Relaxed structures from a DFT study of gaseous IrCp(CO)(CNMe); name: carbonyl(cyclopentadienyl)(methyl isocyanide)iridium

They can include metastable forms and fragments. An ion may have rearranged or come apart. Learned potentials proposed many of the starting structures.

The neutral form of IrCp(CO)(CNMe) (8 C, 8 H, 1 Ir, 1 N and 1 O atoms, singlet), relaxed in ωB97X-D3(BJ):
19
pbc="F F F"
Ir -0.675 0.23 -0.213
C -1.696 0.366 1.835
C -0.286 0.442 2.008
C 0.194 1.645 1.37
C -0.912 2.291 0.768
C -2.074 1.475 1.009
H -2.357 -0.403 2.228
H 0.326 -0.261 2.572
H 1.226 1.994 1.362
H -0.889 3.225 0.209
H -3.089 1.711 0.689
C -1.536 -0.055 -1.816
O -2.08 -0.234 -2.819
C 0.703 -0.928 -0.813
N 1.55 -1.66 -1.151
C 2.676 -2.324 -1.701
H 2.342 -3.131 -2.37
H 3.298 -1.618 -2.272
H 3.279 -2.765 -0.894

The cation of IrCp(CO)(CNMe) (8 C, 8 H, 1 Ir, 1 N and 1 O atoms, charge +1, doublet), relaxed in ωB97X-D3(BJ):
19
pbc="F F F"
Ir -0.763 0.152 -0.161
C -1.619 0.297 1.914
C -0.197 0.445 1.954
C 0.152 1.638 1.226
C -1.049 2.185 0.688
C -2.144 1.339 1.09
H -2.194 -0.507 2.374
H 0.495 -0.195 2.501
H 1.155 2.044 1.096
H -1.124 3.083 0.075
H -3.196 1.503 0.858
C -1.563 0.289 -1.892
O -2.054 0.423 -2.905
C 0.74 -0.957 -0.808
N 1.631 -1.595 -1.166
C 2.728 -2.387 -1.624
H 2.335 -3.253 -2.174
H 3.356 -1.777 -2.287
H 3.312 -2.726 -0.758

The anion of IrCp(CO)(CNMe) (8 C, 8 H, 1 Ir, 1 N and 1 O atoms, charge -1, doublet), relaxed in ωB97X-D3(BJ):
19
pbc="F F F"
Ir -0.41 0.048 -0.1
C 0.017 2.02 1.119
C -1.356 2.025 0.718
C -2.027 0.953 1.39
C -1.069 0.27 2.186
C 0.197 0.915 1.998
H 0.787 2.72 0.797
H -1.82 2.743 0.04
H -3.083 0.7 1.298
H -1.25 -0.619 2.79
H 1.138 0.612 2.458
C -0.707 -0.16 -1.86
O -0.893 -0.299 -3.011
C 0.706 -1.557 -0.058
N 1.493 -2.309 -0.649
C 1.974 -2.058 -2.007
H 1.355 -2.606 -2.739
H 1.934 -0.983 -2.262
H 3.013 -2.416 -2.109
